Relaxed surfaces of Mg3ZnTe4 (P-43m)

Miller indices refer to the conventional cell with roughly a = 6.4 Å. A slab's termination, or an adsorbate's site, needn't be the most stable one. Unless it was free, the lattice is the bulk crystal's, which may come from another functional.

A (110) slab (9 Mg, 12 Te and 3 Zn atoms), relaxed in r2SCAN with the first 8 atoms held:
24
Lattice="6.3781 0 0 0 9.02 0 0 0 25.6639" pbc="T T F"
Zn 0 0 11.67
Te 4.832 2.186 11.67
Mg 0 4.51 11.67
Te 4.832 6.834 11.67
Te 1.546 0 13.856
Mg 3.189 2.255 13.925
Mg 3.189 6.765 13.925
Te 1.546 4.51 13.994
Te 4.734 2.341 6.985
Te 4.734 6.679 6.985
Mg 5.973 0 7.68
Zn 5.92 4.51 7.746
Mg 3.246 2.26 9.328
Mg 3.246 6.76 9.328
Te 1.581 4.51 9.38
Te 1.605 0 9.529
Te 4.858 2.327 16.163
Zn 0.054 4.51 16.247
Te 4.858 6.693 16.163
Mg 0.046 0 16.259
Mg 2.753 2.292 17.92
Mg 2.753 6.728 17.92
Te 1.493 0 18.622
Te 1.317 4.51 18.552

A (100) slab (6 Mg, 8 Te and 2 Zn atoms), relaxed in r2SCAN:
16
Lattice="6.3781 0 0 0 6.3781 0 0 0 27.0762" pbc="T T F"
Te 4.986 1.699 8.754
Te 1.392 4.679 8.754
Mg 3.189 0 9.714
Zn 0 0 10.187
Mg 3.189 3.189 10.267
Te 1.635 1.455 11.908
Te 4.743 4.923 11.908
Mg 0 3.189 13.358
Mg 3.189 0 13.718
Te 4.923 1.635 15.169
Te 1.455 4.743 15.169
Mg 3.189 3.189 16.809
Zn 0 0 16.89
Mg 0 3.189 17.363
Te 1.699 1.392 18.322
Te 4.679 4.986 18.322

A (331) slab (21 Mg, 28 Te and 7 Zn atoms), relaxed in r2SCAN with the first 24 atoms held:
56
Lattice="9.02 0 0 4.51 19.6587 0 0 0 23.5435" pbc="T T F"
Te 9.02 13.419 10.086
Te 2.324 3.669 10.176
Te 6.696 3.669 10.176
Te 4.51 13.387 10.221
Zn 4.51 5.173 10.531
Mg 9.02 5.173 10.531
Mg 6.765 15.003 10.531
Mg 11.275 15.003 10.531
Te 9.02 19.627 11.55
Te 2.324 9.877 11.639
Te 6.696 9.877 11.639
Te 4.51 19.595 11.684
Mg 2.255 1.552 11.994
Mg 6.765 1.552 11.994
Zn 4.51 11.381 11.994
Mg 9.02 11.381 11.994
Te 4.51 6.176 13.013
Te 9.02 6.145 13.147
Te 6.696 16.085 13.102
Te 11.344 16.085 13.102
Mg 2.255 7.76 13.457
Mg 6.765 7.76 13.457
Zn 4.51 17.589 13.457
Mg 9.02 17.589 13.457
Te 4.51 0.691 7.053
Te 9.02 0.916 7.092
Te 6.85 10.731 7.094
Te 11.19 10.731 7.094
Mg 2.314 1.889 8.029
Mg 6.706 1.889 8.029
Mg 4.51 11.762 7.983
Zn 9.02 11.671 8.077
Te 6.812 16.951 8.638
Te 11.229 16.951 8.638
Te 4.51 7.01 8.699
Te 9.02 7.152 8.719
Zn 9.02 18.325 8.755
Mg 2.283 8.617 8.936
Mg 6.737 8.617 8.936
Mg 4.51 18.444 8.881
Mg 4.51 3.864 14.31
Zn 9.02 3.918 14.335
Mg 6.772 13.741 14.369
Mg 11.268 13.741 14.369
Te 4.51 12.299 14.64
Te 2.16 2.565 14.771
Te 6.86 2.565 14.771
Te 9.02 12.268 14.8
Zn 9.02 9.798 15.747
Mg 6.715 19.605 15.672
Mg 11.325 19.605 15.672
Mg 4.51 9.807 15.758
Te 4.51 18.129 16.084
Te 2.167 8.503 16.182
Te 6.853 8.503 16.182
Te 9.02 18.323 16.181

A (310) slab (18 Mg, 24 Te and 6 Zn atoms), relaxed in r2SCAN with the first 24 atoms held:
48
Lattice="6.3781 0 0 0 20.1694 0 0 0 29.447" pbc="T T F"
Te 1.546 1.039 12.141
Mg 0 6.051 12.202
Zn 0 16.136 12.202
Te 1.546 11.062 12.264
Mg 3.189 3.025 13.211
Te 4.832 8.129 13.242
Mg 3.189 13.11 13.211
Te 4.832 18.091 13.18
Mg 0 0 14.219
Zn 0 10.085 14.219
Te 1.546 15.158 14.158
Te 1.546 5.012 14.281
Mg 3.189 7.059 15.228
Te 4.832 12.04 15.197
Mg 3.189 17.144 15.228
Te 4.832 2.079 15.259
Zn 0 4.034 16.236
Te 1.546 9.107 16.175
Mg 0 14.119 16.236
Te 1.546 19.13 16.298
Mg 3.189 1.008 17.245
Te 4.832 5.989 17.214
Mg 3.189 11.093 17.245
Te 4.832 16.197 17.276
Te 1.292 3.041 8.11
Te 4.9 20.021 9.143
Mg 3.186 1.831 9.554
Mg 2.494 4.986 9.588
Zn 6.325 1.845 10.031
Te 1.23 7.269 10.014
Te 1.353 17.208 10.187
Te 4.692 3.945 11.045
Mg 3.148 19.103 11.097
Te 5.029 14.037 11.307
Mg 3.188 15.889 11.536
Mg 2.784 8.823 11.606
Mg 6.376 1.257 17.92
Mg 5.977 8.296 17.865
Te 1.721 3.22 18.104
Te 1.397 13.109 18.413
Zn 6.339 18.241 18.405
Mg 3.081 15.275 19.338
Te 4.642 20.009 19.315
Te 4.496 9.966 19.441
Zn 5.569 12.225 19.762
Mg 6.31 15.323 19.843
Te 1.568 17.37 20.281
Te 4.54 13.979 21.321

A (110) slab (18 Mg, 24 Te and 6 Zn atoms), relaxed in r2SCAN:
48
Lattice="9.02 0 0 0 12.7562 0 0 0 27.9878" pbc="T T F"
Te 4.51 11.393 7.031
Te 0 11.117 7.077
Mg 2.333 10.111 7.896
Mg 6.687 10.111 7.896
Zn 4.51 0.223 9.188
Te 2.311 1.648 9.214
Te 6.709 1.648 9.214
Mg 0 0.123 9.267
Te 2.345 7.797 9.494
Te 6.675 7.797 9.494
Mg 0 6.536 10.139
Zn 4.51 6.575 10.25
Te 4.51 11.127 11.477
Mg 2.241 2.915 11.596
Mg 6.779 2.915 11.596
Te 0 11.142 11.64
Mg 2.269 9.53 11.84
Mg 6.751 9.53 11.84
Te 4.51 4.609 11.862
Te 0 4.597 11.982
Mg 4.51 12.594 13.815
Zn 0 12.595 13.853
Te 2.187 1.4 13.971
Te 6.833 1.4 13.971
Te 2.187 7.778 14.017
Te 6.833 7.778 14.017
Zn 0 6.217 14.135
Mg 4.51 6.216 14.173
Te 0 10.975 16.006
Mg 2.269 3.152 16.148
Mg 6.751 3.152 16.148
Te 4.51 10.987 16.126
Te 0 4.764 16.347
Mg 2.241 9.293 16.392
Mg 6.779 9.293 16.392
Te 4.51 4.749 16.51
Zn 4.51 0.197 17.738
Mg 0 0.158 17.849
Te 2.345 1.419 18.494
Te 6.675 1.419 18.494
Mg 0 6.501 18.721
Zn 4.51 6.601 18.8
Te 2.311 8.026 18.774
Te 6.709 8.026 18.774
Mg 2.333 3.733 20.092
Mg 6.687 3.733 20.092
Te 0 4.739 20.911
Te 4.51 5.014 20.957
